Relaxed structures from a DFT study of Mg on Al's site at the antiphase boundary on (111) in Al3Sc (Pm-3m); with a shift of 1/2[1-10]

They can include metastable forms, forms that only their symmetry keeps from distorting, and reference structures, such as a clean host or a free molecule. Many lattices were held, and may come from another functional. Learned potentials proposed many of the starting structures, and made any amorphous part.

A periodic cell with the fault and a point defect at one site (89 Al, 1 Mg and 30 Sc atoms), relaxed in r2SCAN:
120
Lattice="8.668 -5.0045 0 0 10.0089 0 -1.3233 -0.764 23.8089" pbc="T T T"
Sc 5.72 -3.372 1.199
Al 1.387 -0.87 1.202
Al 4.275 -0.869 1.202
Al 7.165 -0.87 1.201
Al -0.058 1.633 1.201
Sc 2.831 1.633 1.197
Al 5.72 1.633 1.202
Al 1.386 4.135 1.202
Al 4.276 4.135 1.201
Al 7.165 4.135 1.202
Sc -0.059 6.638 1.199
Al 2.83 6.638 1.203
Sc -0.06 3.301 3.549
Al 7.161 -4.205 3.568
Sc 2.831 -1.704 3.552
Al 5.72 -1.708 3.567
Al 1.389 0.801 3.563
Al 4.271 0.801 3.567
Al 7.168 0.801 3.565
Al 2.829 3.298 3.566
Sc 5.72 3.3 3.551
Al 1.382 5.806 3.568
Al 4.278 5.804 3.565
Al -0.058 8.302 3.568
Al 4.277 -2.536 5.922
Al 7.177 -2.531 5.927
Sc -0.054 -0.034 5.936
Al 2.835 -0.037 5.921
Sc 5.724 -0.037 5.93
Al 1.384 2.472 5.915
Al 4.288 2.474 5.924
Al 7.167 2.468 5.923
Al -0.056 4.97 5.923
Sc 2.833 4.971 5.935
Al 5.723 4.967 5.922
Al 1.398 7.478 5.93
Sc 5.728 -3.376 8.296
Al 1.39 -0.863 8.3
Al 4.289 -0.864 8.293
Al 7.156 -0.863 8.297
Al -0.057 1.632 8.293
Sc 2.819 1.649 8.275
Al 5.724 1.639 8.283
Al 1.401 4.148 8.291
Al 4.272 4.138 8.295
Al 7.187 4.146 8.286
Sc -0.05 6.642 8.305
Al 2.835 6.633 8.292
Sc 2.833 -1.73 10.581
Sc -0.037 3.314 10.569
Sc 5.762 3.349 10.569
Al 1.383 0.799 10.723
Al 7.214 0.817 10.743
Al 4.288 5.807 10.71
Al 7.193 -4.184 10.772
Al 5.757 -1.733 10.779
Mg 4.304 0.811 10.759
Al 2.861 3.34 10.778
Al 1.413 5.805 10.772
Al -0.035 8.322 10.774
Al 4.364 -2.47 13.075
Al 0.037 0.023 13.137
Al 2.901 0.02 13.113
Al 5.821 0.026 13.14
Al 1.481 2.527 13.078
Al 7.242 2.524 13.077
Al 0.028 5.021 13.086
Al 2.928 5.045 13.126
Al 5.812 5.033 13.079
Sc 7.265 -2.484 13.287
Sc 4.362 2.545 13.301
Sc 1.469 7.527 13.285
Sc 1.495 4.205 15.546
Al 5.817 -3.312 15.558
Al 1.499 -0.795 15.557
Sc 4.388 -0.805 15.561
Al 7.278 -0.795 15.559
Al 0.064 1.695 15.556
Al 2.93 1.693 15.567
Al 5.839 1.697 15.559
Al 4.388 4.215 15.563
Sc 7.274 4.201 15.551
Al 0.035 6.696 15.56
Al 2.948 6.704 15.557
Al 7.281 -4.136 17.927
Al 2.936 -1.64 17.924
Al 5.836 -1.636 17.931
Sc 1.502 0.867 17.917
Al 4.39 0.87 17.93
Sc 7.28 0.867 17.915
Al 0.048 3.365 17.921
Al 2.946 3.37 17.929
Al 5.825 3.364 17.923
Al 1.5 5.874 17.926
Sc 4.392 5.874 17.916
Al 0.056 8.373 17.929
Al 4.395 -2.463 20.283
Sc 7.285 -2.467 20.299
Al 0.058 0.033 20.286
Al 2.955 0.033 20.283
Al 5.836 0.033 20.287
Al 1.506 2.542 20.282
Sc 4.395 2.537 20.3
Al 7.284 2.541 20.283
Al 0.065 5.038 20.282
Al 2.947 5.037 20.285
Al 5.844 5.037 20.282
Sc 1.506 7.541 20.299
Al 5.84 -3.302 22.648
Al 1.506 -0.8 22.648
Al 7.285 -0.8 22.648
Al 0.06 1.703 22.648
Al 2.951 1.703 22.648
Al 5.839 1.703 22.649
Al 4.395 4.204 22.649
Al 0.061 6.707 22.648
Al 2.95 6.708 22.649
Sc 4.395 -0.8 22.652
Sc 1.506 4.205 22.651
Sc 7.285 4.205 22.651

A periodic cell with the fault and a point defect at one site (89 Al, 1 Mg and 30 Sc atoms), relaxed in r2SCAN:
120
Lattice="8.668 -5.0045 0 0 10.0089 0 -1.3233 -0.764 23.8089" pbc="T T T"
Sc 5.717 -3.372 1.2
Al 1.384 -0.87 1.202
Al 4.272 -0.869 1.202
Al 7.163 -0.869 1.202
Al -0.062 1.634 1.202
Sc 2.827 1.632 1.198
Al 5.717 1.634 1.201
Al 1.383 4.135 1.202
Al 4.273 4.135 1.201
Al 7.163 4.135 1.202
Sc -0.061 6.637 1.2
Al 2.829 6.638 1.202
Al 7.158 -4.204 3.57
Sc 2.827 -1.704 3.553
Al 5.717 -1.709 3.57
Al 1.386 0.8 3.566
Al 4.268 0.8 3.568
Al 7.165 0.8 3.566
Sc -0.062 3.301 3.553
Al 2.827 3.296 3.568
Sc 5.717 3.301 3.55
Al 1.379 5.806 3.57
Al 4.276 5.805 3.566
Al -0.062 8.301 3.57
Al 4.275 -2.537 5.924
Al 7.173 -2.53 5.931
Sc -0.058 -0.033 5.941
Al 2.831 -0.036 5.924
Sc 5.716 -0.033 5.935
Al 1.384 2.47 5.924
Al 4.286 2.475 5.925
Al 7.164 2.471 5.925
Al -0.06 4.971 5.924
Sc 2.83 4.967 5.935
Al 5.721 4.969 5.925
Al 1.396 7.477 5.931
Sc 5.721 -3.366 8.303
Al 1.386 -0.871 8.302
Al 4.285 -0.858 8.295
Al 7.153 -0.859 8.292
Al -0.061 1.636 8.302
Sc 2.843 1.641 8.286
Al 5.722 1.635 8.294
Al 1.399 4.14 8.295
Al 4.277 4.138 8.294
Al 7.188 4.15 8.298
Sc -0.054 6.638 8.303
Al 2.832 6.624 8.292
Sc 2.876 -1.74 10.573
Sc 5.745 3.317 10.571
Sc -0.069 3.361 10.573
Al 7.168 0.823 10.714
Al 4.297 5.796 10.714
Al 7.153 -4.177 10.782
Al 5.74 -1.688 10.773
Mg 1.407 0.812 10.804
Al 4.326 0.797 10.765
Al 2.853 3.348 10.765
Al 1.408 5.815 10.773
Al -0.04 8.283 10.782
Al 4.378 -2.495 13.082
Al 2.958 -0.005 13.108
Al 5.835 0.019 13.126
Al 7.247 2.519 13.085
Al 1.474 2.564 13.108
Al 0.028 5.038 13.082
Al 2.934 5.044 13.126
Al 5.805 5.016 13.085
Al 0.031 0.018 13.165
Sc 7.277 -2.49 13.277
Sc 4.357 2.515 13.267
Sc 1.482 7.547 13.277
Al 5.842 1.7 15.547
Al 4.393 4.21 15.547
Sc 7.281 4.204 15.549
Al 5.82 -3.313 15.551
Al 1.508 -0.793 15.56
Sc 4.394 -0.805 15.551
Al 7.282 -0.794 15.551
Al 0.067 1.703 15.56
Al 2.932 1.693 15.557
Sc 1.5 4.207 15.551
Al 0.041 6.697 15.551
Al 2.954 6.703 15.551
Al 7.283 -4.135 17.925
Al 2.94 -1.64 17.92
Al 5.839 -1.635 17.922
Sc 1.505 0.869 17.917
Al 4.393 0.87 17.924
Sc 7.282 0.87 17.911
Al 0.05 3.366 17.92
Al 2.95 3.369 17.924
Al 5.828 3.365 17.917
Al 1.504 5.874 17.922
Sc 4.395 5.872 17.911
Al 0.06 8.375 17.925
Al 4.396 -2.464 20.28
Sc 7.285 -2.466 20.296
Al 0.058 0.033 20.284
Al 2.955 0.033 20.282
Al 5.837 0.034 20.283
Al 1.506 2.542 20.282
Sc 4.395 2.538 20.296
Al 7.284 2.542 20.28
Al 0.064 5.039 20.28
Al 2.948 5.038 20.283
Al 5.844 5.037 20.28
Sc 1.507 7.542 20.296
Al 5.839 -3.302 22.646
Al 1.505 -0.801 22.647
Sc 4.394 -0.8 22.65
Al 7.283 -0.799 22.647
Al 0.059 1.704 22.647
Al 2.95 1.703 22.647
Al 5.838 1.703 22.647
Sc 1.504 4.206 22.65
Al 4.394 4.205 22.647
Sc 7.284 4.205 22.65
Al 0.059 6.707 22.646
Al 2.949 6.707 22.647

A periodic cell with the fault and a point defect at one site (89 Al, 1 Mg and 30 Sc atoms), relaxed in r2SCAN:
120
Lattice="8.668 -5.0045 0 0 10.0089 0 -1.3233 -0.764 23.8089" pbc="T T T"
Sc 5.716 -3.37 1.195
Al 1.382 -0.868 1.199
Al 4.271 -0.869 1.2
Al 7.161 -0.868 1.199
Al -0.063 1.636 1.199
Sc 2.826 1.633 1.195
Al 5.715 1.635 1.201
Al 1.381 4.137 1.198
Al 4.271 4.136 1.199
Al 7.16 4.137 1.202
Sc -0.064 6.639 1.195
Al 2.825 6.64 1.197
Sc 2.824 -1.703 3.549
Sc 5.713 3.303 3.549
Al 7.155 -4.201 3.568
Al 5.714 -1.706 3.566
Al 1.383 0.801 3.563
Al 4.264 0.802 3.569
Al 7.16 0.802 3.563
Sc -0.064 3.302 3.55
Al 2.825 3.296 3.56
Al 1.37 5.81 3.556
Al 4.274 5.808 3.557
Al -0.067 8.303 3.567
Al 4.272 -2.54 5.926
Al 7.172 -2.526 5.928
Sc -0.061 -0.029 5.937
Al 2.826 -0.037 5.922
Sc 5.715 -0.039 5.937
Al 1.388 2.473 5.928
Al 4.271 2.466 5.921
Al 7.157 2.471 5.927
Al -0.068 4.976 5.919
Sc 2.805 4.985 5.898
Al 5.719 4.985 5.916
Al 1.383 7.482 5.925
Sc 5.741 -3.328 8.313
Al 1.368 -0.873 8.301
Al 4.287 -0.859 8.293
Al 7.162 -0.853 8.301
Al -0.061 1.63 8.3
Sc 2.807 1.598 8.312
Al 5.716 1.613 8.315
Al 1.378 4.144 8.28
Mg 4.258 4.147 8.313
Al 7.186 4.153 8.313
Sc -0.061 6.642 8.308
Al 2.818 6.651 8.286
Sc 2.852 -1.684 10.575
Sc -0.038 3.31 10.578
Sc 5.761 3.297 10.623
Al 1.394 0.804 10.732
Al 7.184 0.799 10.729
Al 7.186 -4.196 10.776
Al 5.743 -1.687 10.78
Al 4.299 0.818 10.775
Al 2.858 3.308 10.796
Al 1.41 5.819 10.777
Al 4.291 5.82 10.751
Al -0.031 8.313 10.783
Al 4.374 -2.48 13.085
Al 0.053 0.025 13.13
Al 2.931 0.016 13.084
Al 5.83 0.024 13.127
Al 1.486 2.523 13.085
Al 7.269 2.514 13.094
Al 0.047 5.019 13.082
Al 2.943 5.024 13.139
Al 5.82 5.022 13.091
Sc 7.268 -2.482 13.281
Sc 4.38 2.517 13.295
Sc 1.489 7.526 13.28
Sc 4.396 -0.802 15.548
Sc 7.285 4.203 15.549
Al 5.825 -3.313 15.555
Al 1.509 -0.795 15.552
Al 7.289 -0.795 15.552
Al 0.07 1.698 15.554
Al 2.937 1.689 15.561
Al 5.85 1.697 15.558
Sc 1.507 4.2 15.55
Al 4.398 4.211 15.558
Al 0.048 6.695 15.555
Al 2.96 6.702 15.553
Al 7.285 -4.136 17.925
Al 2.942 -1.641 17.919
Al 5.842 -1.636 17.924
Sc 1.507 0.867 17.912
Al 4.397 0.868 17.926
Sc 7.288 0.867 17.911
Al 0.053 3.364 17.92
Al 2.953 3.368 17.926
Al 5.832 3.365 17.921
Al 1.507 5.873 17.925
Sc 4.397 5.873 17.913
Al 0.064 8.373 17.924
Al 4.397 -2.462 20.28
Sc 7.287 -2.466 20.296
Al 0.06 0.033 20.283
Al 2.955 0.034 20.28
Al 5.838 0.033 20.282
Al 1.508 2.541 20.279
Sc 4.397 2.538 20.296
Al 7.287 2.542 20.279
Al 0.067 5.037 20.279
Al 2.949 5.037 20.282
Al 5.845 5.038 20.28
Sc 1.508 7.542 20.296
Al 5.839 -3.3 22.645
Al 1.504 -0.8 22.646
Sc 4.394 -0.798 22.648
Al 7.283 -0.8 22.646
Al 0.059 1.703 22.645
Al 2.949 1.703 22.645
Al 5.838 1.704 22.645
Sc 1.504 4.205 22.646
Al 4.394 4.205 22.645
Sc 7.282 4.206 22.648
Al 0.06 6.708 22.644
Al 2.948 6.709 22.645

A periodic cell with the fault and a point defect at one site (89 Al, 1 Mg and 30 Sc atoms), relaxed in r2SCAN:
120
Lattice="8.668 -5.0045 0 0 10.0089 0 -1.3233 -0.764 23.8089" pbc="T T T"
Sc 5.74 -3.333 1.202
Al 4.273 -0.869 1.204
Al 7.169 -0.86 1.204
Al -0.061 1.634 1.203
Sc 2.806 1.594 1.202
Al 5.72 1.622 1.213
Al 1.37 4.132 1.195
Mg 4.272 4.136 1.203
Al 7.174 4.139 1.213
Sc -0.061 6.638 1.202
Al 2.825 6.652 1.195
Al 1.379 9.129 1.204
Al 7.152 -4.207 3.574
Sc 2.828 -1.699 3.561
Al 5.719 -1.704 3.581
Al 1.384 0.797 3.578
Al 4.268 0.806 3.574
Al 7.172 0.798 3.577
Sc -0.065 3.297 3.561
Al 2.825 3.285 3.589
Sc 5.739 3.287 3.599
Al 1.381 5.804 3.578
Al 4.285 5.813 3.586
Al -0.057 8.296 3.581
Al 4.275 -2.535 5.934
Al 7.174 -2.53 5.941
Sc -0.061 -0.035 5.949
Al 2.829 -0.037 5.936
Sc 5.718 -0.033 5.948
Al 1.385 2.468 5.934
Al 4.282 2.472 5.946
Al 7.17 2.465 5.945
Al -0.058 4.969 5.935
Al 5.72 4.971 5.942
Al 1.396 7.478 5.941
Sc 2.83 4.97 5.952
Sc 5.723 -3.368 8.314
Al 1.381 -0.865 8.306
Al 4.291 -0.859 8.304
Al 7.159 -0.866 8.306
Al -0.059 1.627 8.306
Sc 2.833 1.635 8.314
Al 5.721 1.626 8.309
Al 1.402 4.145 8.302
Al 4.269 4.139 8.308
Al 7.182 4.145 8.306
Sc -0.056 6.64 8.315
Al 2.83 6.632 8.306
Sc 2.851 -1.692 10.578
Sc -0.038 3.313 10.577
Sc 5.739 3.314 10.579
Al 1.396 0.805 10.726
Al 7.176 0.805 10.727
Al 4.287 5.811 10.727
Al 7.187 -4.19 10.777
Al 5.744 -1.69 10.777
Al 4.298 0.813 10.778
Al 2.854 3.314 10.777
Al 1.408 5.818 10.777
Al -0.035 8.32 10.777
Al 4.37 -2.481 13.078
Al 0.048 0.028 13.128
Al 2.926 0.02 13.078
Al 5.826 0.028 13.128
Al 1.48 2.523 13.077
Al 7.259 2.525 13.078
Al 0.037 5.024 13.077
Al 2.938 5.032 13.127
Al 5.816 5.025 13.078
Sc 7.263 -2.48 13.277
Sc 4.373 2.525 13.277
Sc 1.483 7.529 13.277
Al 1.504 -0.793 15.548
Sc 4.39 -0.801 15.541
Al 7.282 -0.794 15.548
Al 0.065 1.699 15.548
Al 5.844 1.699 15.547
Sc 1.502 4.203 15.539
Al 4.393 4.213 15.547
Sc 7.28 4.203 15.541
Al 2.955 6.704 15.547
Al 5.822 -3.311 15.551
Al 2.932 1.693 15.551
Al 0.043 6.698 15.55
Al 7.283 -4.134 17.918
Al 2.939 -1.64 17.913
Al 5.838 -1.634 17.918
Sc 1.505 0.868 17.904
Al 4.393 0.869 17.919
Sc 7.282 0.869 17.903
Al 0.049 3.366 17.911
Al 2.95 3.37 17.917
Al 5.829 3.366 17.914
Al 1.503 5.875 17.915
Sc 4.394 5.874 17.904
Al 0.06 8.375 17.918
Al 4.397 -2.462 20.273
Sc 7.287 -2.466 20.29
Al 0.058 0.032 20.276
Al 2.953 0.033 20.275
Al 5.836 0.034 20.276
Al 1.506 2.539 20.268
Sc 4.396 2.538 20.286
Al 7.284 2.543 20.273
Al 0.058 5.042 20.263
Al 2.95 5.039 20.271
Al 5.844 5.04 20.275
Sc 1.507 7.541 20.29
Al 5.842 -3.298 22.64
Al 1.503 -0.805 22.64
Sc 4.393 -0.804 22.645
Al 7.278 -0.795 22.64
Al 0.065 1.706 22.647
Al 2.94 1.695 22.632
Al 5.837 1.704 22.643
Sc 1.482 4.218 22.606
Al 4.396 4.218 22.632
Sc 7.287 4.208 22.645
Al 0.053 6.71 22.64
Al 2.949 6.702 22.647

A periodic cell with the fault and a point defect at one site (89 Al, 1 Mg and 30 Sc atoms), relaxed in r2SCAN:
120
Lattice="8.668 -5.0045 0 0 10.0089 0 -1.3233 -0.764 23.8089" pbc="T T T"
Sc 5.696 -3.333 1.201
Al 1.399 -0.874 1.194
Al 4.267 -0.859 1.204
Al 7.164 -0.869 1.203
Al -0.057 1.648 1.194
Sc 2.829 1.633 1.201
Al 5.715 1.621 1.212
Al 1.39 4.125 1.204
Al 4.261 4.139 1.212
Mg 7.164 4.136 1.204
Sc -0.038 6.599 1.201
Al 2.829 6.639 1.203
Al 7.149 -4.196 3.589
Sc 2.831 -1.707 3.561
Al 5.715 -1.704 3.581
Al 1.385 0.8 3.575
Al 4.262 0.798 3.58
Al 7.166 0.807 3.571
Sc -0.063 3.305 3.561
Al 2.822 3.292 3.58
Sc 5.695 3.288 3.599
Al 1.382 5.801 3.581
Al 4.282 5.802 3.571
Al -0.06 8.289 3.589
Al 4.273 -2.534 5.936
Al 7.172 -2.531 5.939
Al 2.828 -0.036 5.935
Sc 5.719 -0.033 5.948
Al 1.383 2.468 5.935
Al 4.277 2.469 5.95
Al 7.165 2.467 5.942
Al -0.058 4.968 5.936
Sc 2.831 4.97 5.948
Al 5.719 4.971 5.942
Al 1.394 7.476 5.939
Sc -0.06 -0.034 5.953
Sc 5.721 -3.369 8.315
Al 1.379 -0.866 8.306
Al 4.29 -0.86 8.303
Al 7.158 -0.865 8.306
Al -0.06 1.627 8.306
Sc 2.832 1.635 8.315
Al 5.718 1.625 8.309
Al 1.401 4.145 8.303
Al 4.267 4.139 8.309
Al 7.18 4.145 8.305
Sc -0.057 6.639 8.315
Al 2.83 6.632 8.306
Sc 2.849 -1.691 10.578
Sc -0.039 3.313 10.578
Sc 5.74 3.314 10.579
Al 1.396 0.806 10.726
Al 7.175 0.806 10.728
Al 4.285 5.811 10.728
Al 7.186 -4.19 10.777
Al 5.742 -1.69 10.777
Al 4.297 0.814 10.777
Al 2.853 3.314 10.777
Al 1.408 5.818 10.777
Al -0.036 8.318 10.777
Al 4.37 -2.48 13.078
Al 0.048 0.028 13.126
Al 2.926 0.021 13.078
Al 5.827 0.028 13.128
Al 1.481 2.523 13.078
Al 7.26 2.524 13.078
Al 0.037 5.024 13.078
Al 2.938 5.032 13.128
Al 5.816 5.025 13.078
Sc 7.263 -2.479 13.277
Sc 4.374 2.525 13.278
Sc 1.484 7.529 13.277
Al 1.505 -0.793 15.548
Sc 4.392 -0.801 15.541
Al 7.284 -0.793 15.548
Al 0.065 1.7 15.548
Al 5.844 1.699 15.548
Sc 1.502 4.204 15.541
Al 4.394 4.212 15.548
Sc 7.28 4.203 15.539
Al 2.955 6.704 15.548
Al 5.822 -3.312 15.551
Al 2.932 1.693 15.55
Al 0.043 6.698 15.551
Al 7.284 -4.133 17.915
Al 2.94 -1.64 17.913
Al 5.84 -1.635 17.918
Sc 1.506 0.869 17.903
Al 4.394 0.869 17.919
Sc 7.283 0.868 17.904
Al 0.05 3.366 17.913
Al 2.95 3.371 17.919
Al 5.829 3.365 17.912
Al 1.504 5.875 17.918
Sc 4.393 5.874 17.904
Al 0.062 8.375 17.915
Al 4.395 -2.462 20.273
Sc 7.285 -2.468 20.29
Al 0.065 0.038 20.267
Al 2.956 0.035 20.273
Al 5.838 0.033 20.278
Al 1.508 2.543 20.273
Sc 4.395 2.538 20.286
Al 7.285 2.539 20.268
Al 0.065 5.037 20.273
Al 2.948 5.04 20.278
Al 5.842 5.039 20.268
Sc 1.505 7.543 20.29
Al 5.839 -3.307 22.646
Al 1.511 -0.795 22.64
Sc 4.395 -0.804 22.645
Al 7.285 -0.804 22.64
Al 0.067 1.706 22.64
Al 2.951 1.704 22.642
Al 5.848 1.695 22.632
Sc 1.501 4.209 22.645
Al 4.392 4.217 22.632
Sc 7.306 4.218 22.606
Al 0.055 6.71 22.646
Al 2.946 6.711 22.64
